Relaxed structures: I41/amd Sn(100) on I4/m Ta4N5(001)

5 cells of Sn(100) on 2 of Ta4N5(001), with [01-1] along [100]; the film is strained by +5.0% and −3.8% in the plane and −0.1% along its normal. The learned potential PET-MAD placed the film on the substrate, for up to three pairs of terminations. DFT then relaxed up to 6 Å on each side of the interface, with the rest of the substrate held and the rest of the film rigid, and the same atoms of each slab alone.

The interface (N60Sn40Ta48), relaxed in r2SCAN+rVV10:
148
Lattice="6.8486 0 0 0 13.6973 0 0 0 35.84" pbc="T T F"
N 3.422 3.42 6.737
N 3.422 10.268 6.737
N 4.691 0.669 6.838
N 0.678 2.151 6.84
N 6.179 4.687 6.837
N 2.156 6.17 6.842
N 4.691 7.518 6.838
N 0.678 8.999 6.84
N 6.179 11.535 6.837
N 2.156 13.019 6.842
Ta 2.643 1.387 7.073
Ta 5.462 2.636 7.074
Ta 1.387 4.203 7.077
Ta 4.207 5.455 7.075
Ta 2.643 8.235 7.073
Ta 5.462 9.485 7.074
Ta 1.387 11.052 7.077
Ta 4.207 12.304 7.075
Ta 4.912 0.678 9.042
Ta 0.676 1.928 9.04
Ta 6.168 4.912 9.036
Ta 1.932 6.165 9.04
Ta 4.912 7.527 9.042
Ta 0.676 8.777 9.04
Ta 6.168 11.76 9.036
Ta 1.932 13.014 9.04
N 2.786 1.375 9.052
N 5.468 2.788 9.051
N 1.373 4.057 9.054
N 4.059 5.471 9.051
N 6.847 6.844 9.106
N 2.786 8.223 9.052
N 5.468 9.636 9.051
N 1.373 10.906 9.054
N 4.059 12.319 9.051
N 6.847 13.693 9.106
N 4.722 0.633 11.19
Ta 2.693 1.48 11.18
N 0.635 2.13 11.189
Ta 5.362 2.692 11.18
N 3.424 3.42 11.205
Ta 1.485 4.155 11.182
N 6.209 4.72 11.189
Ta 4.15 5.36 11.179
N 2.124 6.216 11.19
N 4.722 7.481 11.19
Ta 2.693 8.329 11.18
N 0.635 8.979 11.189
Ta 5.362 9.541 11.18
N 3.424 10.269 11.205
Ta 1.485 11.003 11.182
N 6.209 11.569 11.189
Ta 4.15 12.209 11.179
N 2.124 13.064 11.19
N 2.786 1.327 13.282
N 5.56 2.786 13.275
N 1.299 4.074 13.282
N 4.052 5.515 13.278
N 6.847 6.848 13.336
N 2.794 8.179 13.28
N 5.548 9.619 13.283
N 1.288 10.907 13.274
N 4.047 12.369 13.277
N 6.847 13.694 13.335
Ta 4.881 0.722 13.386
Ta 0.723 1.922 13.367
Ta 6.122 4.913 13.375
Ta 1.961 6.133 13.384
Ta 4.885 7.561 13.383
Ta 0.725 8.782 13.377
Ta 6.116 11.77 13.372
Ta 1.963 12.967 13.388
Ta 2.723 1.487 15.433
Ta 5.376 2.704 15.432
N 3.426 3.419 15.417
Ta 1.476 4.125 15.438
Ta 4.14 5.332 15.436
Ta 2.712 8.367 15.438
Ta 5.367 9.572 15.439
N 3.417 10.283 15.423
Ta 1.459 10.99 15.428
Ta 4.134 12.208 15.432
N 4.759 0.625 15.485
N 0.636 2.083 15.47
N 6.225 4.767 15.49
N 2.116 6.215 15.474
N 4.734 7.48 15.475
N 0.623 8.923 15.488
N 6.211 11.612 15.482
N 2.104 13.066 15.496
Ta 4.775 0.853 17.547
Ta 2.068 6.073 17.541
Ta 4.78 7.622 17.541
N 2.74 1.278 17.598
Ta 0.858 2.152 17.555
N 5.6 2.707 17.571
N 1.329 4.091 17.613
Ta 6.081 4.939 17.559
N 4.084 5.502 17.576
N 0.001 6.848 17.62
N 2.77 8.194 17.579
Ta 0.777 8.763 17.557
N 5.524 9.604 17.615
N 1.249 10.974 17.579
Ta 5.965 11.552 17.563
N 4.122 12.448 17.574
Ta 1.919 12.869 17.564
N 0.036 13.684 17.642
Sn 4.758 0.844 20.541
Sn 0.815 1.918 20.542
Sn 6.172 4.647 20.544
Sn 2.03 6.209 20.549
Sn 4.85 7.462 20.548
Sn 0.715 9.02 20.545
Sn 6.083 11.755 20.552
Sn 2.155 12.817 20.557
Sn 3.506 10.124 20.745
Sn 3.382 3.548 20.752
Sn 4.716 0.839 23.462
Sn 0.78 1.881 23.475
Sn 6.212 4.618 23.488
Sn 1.994 6.297 23.477
Sn 4.875 7.361 23.475
Sn 0.653 9.043 23.487
Sn 6.091 11.78 23.483
Sn 2.159 12.824 23.48
Sn 3.344 3.567 23.702
Sn 3.526 10.09 23.698
Sn 4.749 0.791 26.688
Sn 0.76 1.913 26.685
Sn 3.379 3.531 26.688
Sn 6.239 4.652 26.685
Sn 2.01 6.27 26.688
Sn 4.869 7.392 26.685
Sn 0.64 9.009 26.688
Sn 3.499 10.131 26.685
Sn 6.119 11.749 26.688
Sn 2.129 12.871 26.685
Sn 1.357 0.709 29.463
Sn 4.145 1.988 29.468
Sn 6.836 3.449 29.463
Sn 2.775 4.728 29.468
Sn 5.467 6.188 29.463
Sn 1.405 7.467 29.468
Sn 4.097 8.927 29.463
Sn 0.035 10.206 29.468
Sn 2.727 11.667 29.463
Sn 5.514 12.946 29.468

The strained slab of I41/amd Sn(100) alone (Sn40), relaxed in r2SCAN+rVV10:
40
Lattice="6.8486 0 0 0 13.6973 0 0 0 21.6" pbc="T T F"
Sn 4.826 0.691 6.368
Sn 0.701 2.091 6.365
Sn 3.457 3.43 6.368
Sn 6.18 4.83 6.366
Sn 2.087 6.17 6.368
Sn 4.81 7.57 6.364
Sn 0.717 8.909 6.368
Sn 3.44 10.309 6.364
Sn 6.196 11.649 6.368
Sn 2.07 13.049 6.365
Sn 1.343 0.805 9.153
Sn 4.181 1.975 9.156
Sn 6.822 3.545 9.154
Sn 2.811 4.715 9.156
Sn 5.452 6.285 9.154
Sn 1.441 7.454 9.156
Sn 4.082 9.024 9.152
Sn 0.071 10.194 9.155
Sn 2.712 11.763 9.154
Sn 5.55 12.933 9.156
Sn 4.746 0.828 12.294
Sn 0.757 1.95 12.29
Sn 3.377 3.567 12.294
Sn 6.236 4.689 12.29
Sn 2.007 6.307 12.294
Sn 4.866 7.428 12.29
Sn 0.637 9.046 12.294
Sn 3.496 10.168 12.29
Sn 6.116 11.786 12.294
Sn 2.127 12.907 12.29
Sn 1.355 0.746 15.069
Sn 4.142 2.025 15.074
Sn 6.834 3.485 15.069
Sn 2.772 4.764 15.074
Sn 5.464 6.224 15.069
Sn 1.403 7.503 15.074
Sn 4.094 8.964 15.069
Sn 0.033 10.243 15.074
Sn 2.724 11.703 15.069
Sn 5.512 12.982 15.074
